Relaxed structures from a DFT study of trifluoroacetylacetone (enol) adsorbed on α-cristobalite SiO2(101) with 2.4 OSiMe3 and 2.4 OH per nm²

They can include metastable forms and reference structures, such as a clean host or a free molecule. Learned potentials proposed many of the starting structures, and made any amorphous part.

A slab (C17F3H53O66Si36), relaxed in r2SCAN+rVV10 with the first 40 atoms held:
175
Lattice="12.8567 0 0 -2.0524 12.6918 0 0 0 33" pbc="T T F"
H 7.08 2.814 5
H 3.353 5.987 5
H -0.375 9.16 5
H 8.755 12.333 5
H 1.73 0.184 5.474
H 10.859 3.357 5.474
H 7.132 6.53 5.474
H 3.405 9.703 5.474
O 5.86 1.102 6.332
O 2.133 4.275 6.332
O 11.262 7.448 6.332
O 7.535 10.621 6.332
Si 6.589 2.542 6.355
Si 2.862 5.715 6.355
Si -0.866 8.888 6.355
Si 8.264 12.061 6.355
Si 2.254 0.294 6.843
O 9.267 0.518 6.773
Si 11.383 3.467 6.843
O 5.539 3.691 6.773
Si 7.656 6.64 6.843
O 1.812 6.864 6.773
Si 3.929 9.813 6.843
O 10.941 10.037 6.773
O 0 2.816 6.898
O 9.129 5.989 6.898
O 5.402 9.162 6.898
O 1.675 12.335 6.898
Si 5.232 0.017 7.345
O 2.383 1.84 7.29
Si 1.505 3.19 7.345
O 11.512 5.013 7.29
Si 10.634 6.363 7.345
O 7.785 8.186 7.29
Si 6.907 9.536 7.345
O 4.058 11.358 7.29
O 7.806 2.577 7.414
O 4.078 5.75 7.414
O 0.351 8.923 7.414
O 9.48 12.096 7.414
Si 9.103 1.724 7.832
Si 5.375 4.89 7.848
Si 1.65 8.067 7.845
O 10.412 2.67 7.866
O 6.682 5.842 7.866
O 2.956 9.017 7.865
Si 10.775 11.236 7.851
O -0.773 12.186 7.866
O 5.292 0.635 8.835
O 1.553 3.808 8.842
O 10.684 6.992 8.834
O 6.923 10.14 8.855
O 8.866 1.138 9.309
O 5.167 4.288 9.332
O 1.448 7.484 9.335
O 10.552 10.65 9.339
O 0.459 1.888 10.237
O 9.535 5.086 10.194
O 2.103 11.413 10.221
Si 4.823 0.194 10.312
Si 1.102 3.368 10.327
Si 10.214 6.552 10.313
O 5.839 8.242 10.274
Si 6.482 9.723 10.358
O 11.066 0.59 10.653
O -0.144 10.119 10.749
O 3.707 1.236 10.837
Si 9.576 1.19 10.751
O 7.33 3.745 10.767
Si 5.824 4.326 10.808
O 3.598 6.945 10.792
Si 2.1 7.536 10.812
Si -1.65 10.688 10.818
O -0.01 4.395 10.891
O 9.118 7.594 10.873
O 5.395 10.765 10.948
O 6.066 0.24 11.335
Si 12.531 0.905 11.261
O 9.673 2.703 11.327
O 2.352 3.414 11.347
Si 8.834 4.083 11.256
O 11.469 6.564 11.327
Si 5.097 7.253 11.319
Si 1.345 10.449 11.283
O 5.891 5.838 11.379
O 2.134 9.044 11.403
O 7.748 9.763 11.361
O -1.579 12.202 11.394
O 8.69 0.291 11.738
Si 3.596 2.502 11.837
O 4.937 3.405 11.794
Si -0.125 5.698 11.844
O 1.21 6.606 11.782
O 10.331 9.766 11.81
Si 8.989 8.865 11.871
Si 5.294 12.093 11.864
O 12.456 1.551 12.745
O 8.886 4.72 12.749
O 5.146 7.997 12.742
H 12.091 2.436 12.842
O 1.344 11.129 12.76
H 1.037 12.04 12.837
H 8.412 5.546 12.891
O 3.349 1.922 13.316
H 7.498 2.287 13.44
O -0.324 5.22 13.367
O 8.774 8.324 13.365
O 5.148 11.802 13.444
H 4.727 7.665 13.562
H 0.034 8.206 13.685
H 11.148 8.04 13.882
H 2.461 8.932 13.917
H 5.92 1.783 14.032
H 7.99 12.217 14.13
H 6.588 6.252 14.239
C 6.979 1.833 14.287
H 6.109 9.577 14.303
H 3.665 10.124 14.345
H 9.877 1.256 14.358
H 3.603 4.801 14.405
C -0.75 7.861 14.367
H 0.791 3.288 14.551
Si 7.685 0.15 14.667
C 9.552 0.285 14.741
Si -0.441 6.074 14.796
C 2.907 9.451 14.764
Si 3.092 2.423 14.882
H 5.05 3.922 14.902
Si 8.082 8.155 14.86
H 0.786 1.582 14.987
H 8.095 5.654 14.955
C 7.347 6.447 15.001
H 7.1 2.51 15.137
C 3.983 4.044 15.097
H 1.996 6.304 15.079
C 6.808 9.467 15.131
C 1.266 2.542 15.189
H 10.144 5.194 15.226
O 4.173 7.488 15.192
H -0.701 8.492 15.257
H 2.157 10.056 15.269
H 7.304 10.424 15.294
H 3.487 0.118 15.671
C 1.166 6.026 15.729
C 3.563 8.481 15.672
H 9.926 0.188 15.764
C 11.095 5.19 15.759
H 11.401 4.145 15.87
C 3.786 1.115 16.008
H 6.865 6.354 15.978
H 6.247 9.233 16.04
H 4.873 1.147 16.05
H 3.863 4.433 16.111
H 9.864 9.364 16.072
H 1.072 2.804 16.233
H 1.39 5.052 16.162
H 10.116 7.622 16.223
C 9.36 8.402 16.19
H 3.891 11.901 16.168
C 4.943 12.17 16.265
H 4.655 6.748 16.43
H 1.125 6.754 16.545
H 5.49 11.29 16.601
H 10.942 5.597 16.76
H 7.071 0.235 17.05
H 3.407 1.249 17.024
C 3.517 8.663 17.094
H 8.849 8.412 17.158
O 4.742 6.676 17.451
H 3.013 9.513 17.526
C 4.117 7.737 17.892
C 4.125 7.832 19.404
F 3.477 8.92 19.834
F 3.538 6.756 19.947
F 5.383 7.888 19.863

A slab (C17F3H53O66Si36), relaxed in r2SCAN+rVV10 with the first 40 atoms held:
175
Lattice="12.8567 0 0 -2.0524 12.6918 0 0 0 33" pbc="T T F"
H 7.08 2.814 5
H 3.353 5.987 5
H -0.375 9.16 5
H 8.755 12.333 5
H 1.73 0.184 5.474
H 10.859 3.357 5.474
H 7.132 6.53 5.474
H 3.405 9.703 5.474
O 5.86 1.102 6.332
O 2.133 4.275 6.332
O 11.262 7.448 6.332
O 7.535 10.621 6.332
Si 6.589 2.542 6.355
Si 2.862 5.715 6.355
Si -0.866 8.888 6.355
Si 8.264 12.061 6.355
Si 2.254 0.294 6.843
O 9.267 0.518 6.773
Si 11.383 3.467 6.843
O 5.539 3.691 6.773
Si 7.656 6.64 6.843
O 1.812 6.864 6.773
Si 3.929 9.813 6.843
O 10.941 10.037 6.773
O 0 2.816 6.898
O 9.129 5.989 6.898
O 5.402 9.162 6.898
O 1.675 12.335 6.898
Si 5.232 0.017 7.345
O 2.383 1.84 7.29
Si 1.505 3.19 7.345
O 11.512 5.013 7.29
Si 10.634 6.363 7.345
O 7.785 8.186 7.29
Si 6.907 9.536 7.345
O 4.058 11.358 7.29
O 7.806 2.577 7.414
O 4.078 5.75 7.414
O 0.351 8.923 7.414
O 9.48 12.096 7.414
Si 9.104 1.723 7.833
Si 5.376 4.891 7.847
Si 1.648 8.068 7.842
O 10.411 2.671 7.865
O 6.681 5.844 7.866
O 2.957 9.014 7.866
Si 10.777 11.235 7.853
O -0.773 12.187 7.866
O 5.274 0.638 8.834
O 1.554 3.803 8.844
O 10.681 6.987 8.837
O 6.921 10.151 8.85
O 8.88 1.13 9.309
O 5.18 4.294 9.334
O 1.425 7.491 9.331
O 10.574 10.638 9.34
O 9.604 5.054 10.218
O 5.875 8.212 10.247
O 2.133 11.391 10.229
Si 4.842 0.177 10.316
O 0.504 1.869 10.256
Si 1.136 3.353 10.338
Si 10.253 6.533 10.326
Si 6.507 9.698 10.348
O 11.102 0.586 10.636
Si 9.603 1.161 10.748
O 7.367 3.765 10.745
O 3.619 6.941 10.684
Si 5.853 4.317 10.803
Si 2.118 7.518 10.787
O -0.115 10.096 10.76
Si -1.626 10.667 10.82
O 3.731 1.193 10.894
O 0.026 4.369 10.923
O 9.148 7.552 10.911
O 5.398 10.69 10.99
O 6.122 0.222 11.292
Si 12.561 0.886 11.268
O 9.675 2.665 11.346
O 2.407 3.405 11.332
Si 8.868 4.062 11.268
O 11.53 6.564 11.311
Si 5.098 7.224 11.268
O 7.78 9.738 11.335
Si 1.376 10.422 11.286
O 5.898 5.827 11.394
O 2.182 9.021 11.401
O -1.554 12.179 11.396
O 8.74 0.217 11.716
O 4.989 3.371 11.777
O 1.266 6.58 11.776
O 10.355 9.741 11.807
Si 3.635 2.491 11.857
Si -0.082 5.688 11.856
Si 9.01 8.844 11.883
Si 5.321 12.061 11.855
O 12.477 1.514 12.758
O 8.91 4.687 12.765
O 5.057 7.853 12.765
O 1.389 11.088 12.771
H 12.115 2.399 12.871
H 8.394 5.479 12.941
H 4.603 8.695 12.872
H 1.096 12.002 12.86
O 3.395 1.968 13.356
H 7.566 2.222 13.368
O -0.286 5.239 13.384
O 8.753 8.348 13.381
O 5.136 11.777 13.429
H -0.069 8.247 13.653
H 11.057 7.97 13.842
H 5.964 1.816 13.982
H 3.506 4.979 14.058
H 6.596 6.255 14.075
C 7.026 1.823 14.23
H 2.37 8.803 14.153
H 6.192 9.711 14.242
H 7.946 12.073 14.235
C -0.836 7.865 14.336
H 9.898 1.127 14.382
H 0.799 3.352 14.524
H 3.614 9.998 14.486
H 5.015 4.218 14.568
Si 7.654 0.123 14.669
C 9.522 0.188 14.795
C 3.957 4.331 14.816
Si -0.432 6.11 14.804
Si 3.152 2.651 14.865
C 7.261 6.436 14.923
Si 8.027 8.134 14.859
C 3.085 9.134 14.908
H 0.915 1.667 15.032
H 7.991 5.628 14.99
H 0.768 10.571 15.046
H 7.182 2.525 15.055
H 1.99 6.513 15.106
H 3.801 8.348 15.138
C 6.74 9.436 15.141
C 1.325 2.666 15.189
H -0.837 8.513 15.214
H 10.178 5.178 15.254
H 7.209 10.337 15.538
C 1.174 6.16 15.739
H 9.862 0.121 15.831
H 3.889 4.847 15.775
C 11.136 5.19 15.777
H 6.639 6.371 15.822
H 11.462 4.151 15.884
H 6.021 9.087 15.885
F -1.174 11.764 15.893
H 3.73 0.515 15.954
C 1.173 10.348 16.021
C 3.965 1.567 16.135
H 5.048 1.673 16.147
H 9.792 9.304 16.118
C 2.386 9.581 16.148
H 3.726 12.082 16.101
H 1.116 2.954 16.223
H 1.464 5.196 16.154
H 10.039 7.557 16.235
C 9.286 8.34 16.21
C 4.806 12.176 16.222
H 5.198 11.203 16.518
H 1.077 6.863 16.572
H 10.986 5.593 16.78
H 7.033 0.178 17.049
H 3.59 1.815 17.131
C -0.74 11.55 17.143
H 8.767 8.337 17.173
C 0.555 10.765 17.158
O 2.855 9.311 17.273
F 1.462 0.052 17.737
F -1.702 10.888 17.805
H 1.86 9.984 18.198
O 0.999 10.527 18.366

A slab (C17F3H53O66Si36), relaxed in r2SCAN+rVV10 with the first 40 atoms held:
175
Lattice="12.8567 0 0 -2.0524 12.6918 0 0 0 33" pbc="T T F"
H 7.08 2.814 5
H 3.353 5.987 5
H -0.375 9.16 5
H 8.755 12.333 5
H 1.73 0.184 5.474
H 10.859 3.357 5.474
H 7.132 6.53 5.474
H 3.405 9.703 5.474
O 5.86 1.102 6.332
O 2.133 4.275 6.332
O 11.262 7.448 6.332
O 7.535 10.621 6.332
Si 6.589 2.542 6.355
Si 2.862 5.715 6.355
Si -0.866 8.888 6.355
Si 8.264 12.061 6.355
Si 2.254 0.294 6.843
O 9.267 0.518 6.773
Si 11.383 3.467 6.843
O 5.539 3.691 6.773
Si 7.656 6.64 6.843
O 1.812 6.864 6.773
Si 3.929 9.813 6.843
O 10.941 10.037 6.773
O 0 2.816 6.898
O 9.129 5.989 6.898
O 5.402 9.162 6.898
O 1.675 12.335 6.898
Si 5.232 0.017 7.345
O 2.383 1.84 7.29
Si 1.505 3.19 7.345
O 11.512 5.013 7.29
Si 10.634 6.363 7.345
O 7.785 8.186 7.29
Si 6.907 9.536 7.345
O 4.058 11.358 7.29
O 7.806 2.577 7.414
O 4.078 5.75 7.414
O 0.351 8.923 7.414
O 9.48 12.096 7.414
Si 9.103 1.724 7.832
Si 5.375 4.89 7.848
Si 1.65 8.067 7.844
O 10.412 2.67 7.866
O 6.682 5.842 7.866
O 2.956 9.017 7.865
Si 10.775 11.236 7.851
O -0.773 12.186 7.866
O 5.291 0.635 8.835
O 1.553 3.807 8.842
O 10.684 6.991 8.834
O 6.922 10.14 8.855
O 8.866 1.137 9.307
O 5.166 4.288 9.332
O 1.448 7.484 9.334
O 10.55 10.651 9.339
O 0.445 1.896 10.237
O 9.522 5.094 10.194
O 2.087 11.421 10.217
Si 4.813 0.199 10.31
Si 1.094 3.373 10.327
Si 10.206 6.557 10.313
O 5.826 8.248 10.275
Si 6.474 9.726 10.357
O 11.059 0.586 10.662
O 3.701 1.247 10.829
Si 9.571 1.193 10.752
O 7.324 3.743 10.774
Si 5.819 4.329 10.809
O 3.59 6.943 10.802
Si 2.095 7.54 10.813
O -0.152 10.115 10.755
Si -1.657 10.691 10.819
O -0.015 4.407 10.881
O 9.112 7.605 10.865
O 5.388 10.774 10.941
O 6.052 0.241 11.34
Si 12.525 0.908 11.262
O 9.673 2.708 11.321
Si 8.829 4.085 11.256
O 11.456 6.567 11.333
Si 5.091 7.255 11.322
Si 1.338 10.453 11.281
O 2.34 3.417 11.353
O 5.891 5.843 11.375
O 2.133 9.052 11.397
O 7.736 9.766 11.366
O -1.579 12.207 11.39
O 8.676 0.303 11.739
Si 3.588 2.508 11.836
O 4.926 3.415 11.796
Si -0.133 5.703 11.842
O 1.198 6.619 11.784
O 10.319 9.777 11.813
Si 8.98 8.869 11.871
Si 5.284 12.098 11.862
O 12.455 1.552 12.747
O 5.145 7.996 12.746
H 12.091 2.438 12.847
O 8.883 4.721 12.75
O 1.338 11.135 12.757
H 1.03 12.045 12.833
H 8.406 5.544 12.895
O 3.346 1.922 13.314
H 7.501 2.287 13.438
O -0.327 5.215 13.363
O 8.766 8.32 13.362
O 5.144 11.802 13.442
H 4.72 7.671 13.564
H 0.025 8.199 13.686
H 11.139 8.031 13.882
H 2.45 8.934 13.902
H 5.923 1.786 14.033
H 7.987 12.203 14.128
H 6.583 6.245 14.231
H 9.882 1.244 14.342
C 6.982 1.833 14.286
H 6.103 9.578 14.304
H 3.648 10.131 14.333
H 3.598 4.802 14.404
C -0.76 7.853 14.368
H 0.79 3.284 14.553
Si 7.685 0.149 14.664
C 9.553 0.278 14.734
Si -0.45 6.065 14.794
C 2.888 9.459 14.75
Si 3.092 2.423 14.881
H 5.047 3.926 14.9
Si 8.073 8.15 14.856
H 0.788 1.577 14.986
H 8.085 5.649 14.963
C 7.336 6.442 14.998
H 7.106 2.51 15.137
C 3.979 4.046 15.096
H 1.986 6.299 15.088
C 6.8 9.462 15.132
C 1.266 2.537 15.19
H 10.135 5.18 15.207
O 4.153 7.501 15.197
H 2.132 10.066 15.245
H -0.712 8.483 15.259
H 7.297 10.417 15.302
H 3.501 0.118 15.664
C 11.082 5.176 15.748
C 1.153 6.018 15.734
C 3.538 8.495 15.668
H 9.928 0.188 15.757
H 11.39 4.132 15.858
C 3.791 1.116 16.004
H 6.845 6.355 15.971
H 6.237 9.223 16.038
H 4.877 1.156 16.052
H 3.859 4.434 16.11
H 9.857 9.354 16.071
H 1.072 2.798 16.234
H 1.378 5.044 16.165
H 10.106 7.611 16.221
C 9.351 8.393 16.188
H 3.893 11.903 16.168
C 4.946 12.171 16.263
H 4.623 6.767 16.442
H 1.108 6.744 16.552
H 5.491 11.289 16.599
H 10.922 5.58 16.748
H 7.076 0.237 17.047
H 3.407 1.244 17.02
C 3.479 8.684 17.089
H 8.84 8.404 17.156
O 4.702 6.699 17.464
H 2.971 9.535 17.512
C 4.073 7.761 17.896
C 4.066 7.862 19.408
F 3.417 8.953 19.828
F 3.472 6.79 19.948
F 5.321 7.917 19.878

A slab (C17F3H53O66Si36), relaxed in r2SCAN+rVV10 with the first 40 atoms held:
175
Lattice="12.8567 0 0 -2.0524 12.6918 0 0 0 33" pbc="T T F"
H 7.08 2.814 5
H 3.353 5.987 5
H -0.375 9.16 5
H 8.755 12.333 5
H 1.73 0.184 5.474
H 10.859 3.357 5.474
H 7.132 6.53 5.474
H 3.405 9.703 5.474
O 5.86 1.102 6.332
O 2.133 4.275 6.332
O 11.262 7.448 6.332
O 7.535 10.621 6.332
Si 6.589 2.542 6.355
Si 2.862 5.715 6.355
Si -0.866 8.888 6.355
Si 8.264 12.061 6.355
Si 2.254 0.294 6.843
O 9.267 0.518 6.773
Si 11.383 3.467 6.843
O 5.539 3.691 6.773
Si 7.656 6.64 6.843
O 1.812 6.864 6.773
Si 3.929 9.813 6.843
O 10.941 10.037 6.773
O 0 2.816 6.898
O 9.129 5.989 6.898
O 5.402 9.162 6.898
O 1.675 12.335 6.898
Si 5.232 0.017 7.345
O 2.383 1.84 7.29
Si 1.505 3.19 7.345
O 11.512 5.013 7.29
Si 10.634 6.363 7.345
O 7.785 8.186 7.29
Si 6.907 9.536 7.345
O 4.058 11.358 7.29
O 7.806 2.577 7.414
O 4.078 5.75 7.414
O 0.351 8.923 7.414
O 9.48 12.096 7.414
Si 9.104 1.723 7.831
Si 5.376 4.891 7.848
Si 1.648 8.069 7.84
O 10.41 2.672 7.867
O 6.681 5.844 7.866
O 2.957 9.015 7.865
Si 10.777 11.234 7.856
O -0.773 12.188 7.865
O 5.277 0.623 8.843
O 1.537 3.82 8.84
O 10.67 7.001 8.829
O 6.946 10.142 8.849
O 8.878 1.116 9.302
O 5.179 4.29 9.333
O 1.424 7.49 9.325
O 10.582 10.648 9.351
O 0.44 1.899 10.206
O 9.528 5.115 10.219
O 2.081 11.412 10.244
Si 4.804 0.19 10.324
Si 1.091 3.376 10.329
Si 10.213 6.578 10.317
O 5.836 8.252 10.277
Si 6.491 9.727 10.342
O 11.067 0.571 10.692
Si 9.581 1.189 10.746
O 3.607 6.936 10.698
O 7.339 3.751 10.784
Si 5.832 4.327 10.812
Si 2.11 7.528 10.783
O -0.142 10.101 10.828
Si -1.644 10.691 10.844
O 3.7 1.233 10.865
O -0.017 4.388 10.935
O 9.128 7.628 10.881
O 5.391 10.778 10.892
O 6.054 0.237 11.346
Si 12.546 0.915 11.253
O 9.695 2.708 11.287
O 2.348 3.41 11.34
Si 8.847 4.084 11.267
O 11.489 6.594 11.3
Si 5.08 7.236 11.288
Si 1.365 10.427 11.32
O 5.896 5.844 11.38
O 2.183 9.033 11.383
O 7.729 9.778 11.373
O -1.557 12.216 11.393
O 8.667 0.32 11.743
O 4.939 3.407 11.788
Si -0.121 5.725 11.85
O 1.237 6.596 11.758
O 10.302 9.804 11.837
Si 5.292 12.089 11.834
Si 3.592 2.511 11.851
Si 8.972 8.882 11.898
O 12.521 1.596 12.725
H 12.152 2.481 12.81
O 8.928 4.654 12.78
O 5.039 7.821 12.799
O 1.427 11.072 12.809
H 1.068 11.956 12.939
H 8.44 5.451 13.006
H 4.671 8.697 12.951
O 3.358 1.973 13.348
H 8.148 12.108 13.291
O -0.332 5.339 13.394
O 8.709 8.332 13.376
O 5.163 11.654 13.378
H -0.061 8.419 13.509
H 7.493 2.008 13.679
H 11.097 8.11 13.873
H 5.812 1.611 14.003
H 9.688 1.783 13.985
H 9.713 12.244 14.107
H 3.807 4.925 14.218
C 8.667 11.967 14.239
H 6.79 6.022 14.257
C -0.749 8.04 14.27
H 6.37 9.833 14.33
C 6.821 1.567 14.418
H 0.856 3.554 14.419
H 8.619 10.915 14.518
H 2.169 6.761 14.627
H 5.183 3.955 14.738
Si -0.258 6.313 14.758
Si 5.21 12.499 14.803
Si 3.125 2.621 14.872
Si 8.042 8.072 14.881
C 10.111 1.612 14.976
H 0.802 1.897 15.021
H 11.142 1.968 14.969
C 4.136 4.184 14.951
H 8.324 5.559 15.042
C 7.515 6.29 15.033
C 1.303 2.861 15.132
H -0.679 8.715 15.127
C 6.527 9.119 15.137
H 5.639 8.488 15.21
C 10.089 0.129 15.337
H 6.855 2.196 15.31
C 1.482 6.415 15.404
H 3.067 11.547 15.518
H 10.454 5.427 15.612
O 6.672 12.378 15.552
H 9.552 2.191 15.712
H 1.855 5.47 15.793
H 4.088 4.652 15.936
H 3.233 0.411 15.978
C 11.476 5.489 15.99
H 6.988 6.19 15.987
C 4.065 11.613 15.952
C 3.684 1.393 16.146
H 1.109 3.229 16.143
H 9.666 9.52 16.073
H 6.629 9.679 16.068
H 4.426 10.594 16.105
H 4.764 1.268 16.185
H 11.821 4.469 16.172
H 1.514 7.146 16.218
H 10.15 7.826 16.192
C 9.294 8.498 16.185
H 11.874 0.277 16.608
C 8.804 12.603 16.614
H 11.457 6.01 16.949
H 3.982 12.094 16.928
H 3.355 1.732 17.132
H 6.649 11.652 17.137
H 8.812 8.44 17.165
C 8.38 11.978 17.715
O 7.164 11.442 17.943
F 10.502 12.281 18.724
C 9.271 11.776 18.91
F 9.414 10.465 19.19
F 8.758 12.357 20.009

A slab (C17F3H53O66Si36), relaxed in r2SCAN+rVV10 with the first 40 atoms held:
175
Lattice="12.8567 0 0 -2.0524 12.6918 0 0 0 33" pbc="T T F"
H 7.08 2.814 5
H 3.353 5.987 5
H -0.375 9.16 5
H 8.755 12.333 5
H 1.73 0.184 5.474
H 10.859 3.357 5.474
H 7.132 6.53 5.474
H 3.405 9.703 5.474
O 5.86 1.102 6.332
O 2.133 4.275 6.332
O 11.262 7.448 6.332
O 7.535 10.621 6.332
Si 6.589 2.542 6.355
Si 2.862 5.715 6.355
Si -0.866 8.888 6.355
Si 8.264 12.061 6.355
Si 2.254 0.294 6.843
O 9.267 0.518 6.773
Si 11.383 3.467 6.843
O 5.539 3.691 6.773
Si 7.656 6.64 6.843
O 1.812 6.864 6.773
Si 3.929 9.813 6.843
O 10.941 10.037 6.773
O 0 2.816 6.898
O 9.129 5.989 6.898
O 5.402 9.162 6.898
O 1.675 12.335 6.898
Si 5.232 0.017 7.345
O 2.383 1.84 7.29
Si 1.505 3.19 7.345
O 11.512 5.013 7.29
Si 10.634 6.363 7.345
O 7.785 8.186 7.29
Si 6.907 9.536 7.345
O 4.058 11.358 7.29
O 7.806 2.577 7.414
O 4.078 5.75 7.414
O 0.351 8.923 7.414
O 9.48 12.096 7.414
Si 9.102 1.723 7.831
Si 1.649 8.069 7.834
O 10.411 2.669 7.867
Si 5.376 4.888 7.853
O 6.68 5.844 7.866
O 2.957 9.015 7.866
Si 10.78 11.235 7.856
O -0.774 12.192 7.864
O 5.306 0.65 8.826
O 10.667 6.997 8.831
O 1.534 3.804 8.852
O 6.917 10.146 8.851
O 8.854 1.124 9.302
O 5.184 4.287 9.342
O 1.419 7.475 9.31
O 10.614 10.64 9.35
O 0.487 1.869 10.246
O 9.584 5.066 10.211
O 2.171 11.388 10.188
Si 4.872 0.174 10.301
Si 10.247 6.54 10.322
O 5.91 8.21 10.291
Si 1.122 3.351 10.35
Si 6.525 9.704 10.358
O 11.088 0.573 10.586
O 3.645 6.927 10.623
Si 9.594 1.156 10.729
Si 2.146 7.505 10.746
O 7.359 3.751 10.771
Si 5.845 4.306 10.82
O -0.074 10.144 10.819
Si -1.595 10.68 10.837
O 3.749 1.188 10.86
O 9.156 7.559 10.933
O 0.019 4.345 10.993
O 5.414 10.694 10.999
Si 12.53 0.887 11.243
O 6.134 0.223 11.301
O 9.686 2.664 11.316
O 2.396 3.374 11.344
Si 8.869 4.06 11.264
O 11.542 6.567 11.279
Si 5.096 7.213 11.275
O 2.221 9.006 11.347
O 7.815 9.771 11.32
Si 1.451 10.426 11.281
O 5.892 5.814 11.411
O -1.574 12.194 11.415
O 8.754 0.219 11.722
O 1.298 6.559 11.728
Si 3.629 2.461 11.849
O 4.971 3.363 11.802
O 10.386 9.741 11.813
Si -0.073 5.714 11.86
Si 9.028 8.865 11.887
Si 5.334 12.061 11.87
O 12.389 1.541 12.724
H 11.983 2.412 12.787
O 8.95 4.667 12.763
O 4.989 7.813 12.778
O 1.587 11.066 12.763
H 8.51 5.501 12.95
H 4.595 8.682 12.898
H 1.433 12.004 12.914
O 3.377 1.87 13.325
O -0.271 5.409 13.425
O 8.742 8.392 13.387
H 0.185 8.536 13.423
O 5.155 11.768 13.438
H 8.087 2.154 13.493
H 6.346 2.012 13.75
H 11.358 8.212 13.845
H -0.274 11.433 14.134
C 7.324 1.846 14.209
H 2.448 6.605 14.242
C -0.473 8.159 14.211
H 0.672 0.125 14.3
H 1.248 3.744 14.275
H 7.97 12.679 14.27
H 6.375 9.891 14.394
H 7.035 6.024 14.506
Si 7.592 0.076 14.729
Si 0.024 6.44 14.716
H 0.497 2.252 14.83
C -0.925 11.974 14.817
Si 2.969 2.124 14.906
Si 8.132 8.201 14.918
C 1.32 2.941 15.011
H 7.41 2.521 15.065
H 4.606 3.956 15.075
H 8.686 5.749 15.102
C 1.841 6.458 15.139
H 5.682 8.424 15.076
H -0.379 8.844 15.056
C 6.524 9.113 15.143
H -1.723 11.301 15.132
C 7.806 6.388 15.194
C 7.347 12.576 15.163
H 2.182 5.55 15.636
H 7.578 11.619 15.632
O 2.985 0.645 15.657
C 4.31 3.115 15.707
H 2.041 7.3 15.808
F 1.399 10.644 15.812
H 9.692 0.677 15.857
H 5.198 2.507 15.884
H 10.796 5.836 15.904
H 3.372 12.465 15.856
H 1.187 3.373 16.005
H 9.555 9.92 15.981
C -0.15 12.466 16.032
C 11.862 5.8 16.134
H 10.349 8.349 16.066
C 9.384 8.851 16.131
H 6.494 9.587 16.127
C 4.415 12.278 16.12
H 7.409 6.251 16.204
H -0.74 4.762 16.359
H 4.508 11.215 16.351
H 3.974 3.513 16.667
C 0.575 11.264 16.67
H 6.693 0.15 17.029
H 12.791 0.147 16.963
C 0.982 0.403 17.043
H -0.825 6.393 17.036
F -0.312 10.348 17.104
H 9.009 8.724 17.151
H 3.201 1.238 17.612
F 1.319 11.634 17.731
C 1.342 1.264 18.007
O 2.609 1.689 18.232
H 12.223 1.569 18.763
H 0.421 2.998 18.82
C 0.383 1.912 18.941
H 0.662 1.695 19.974
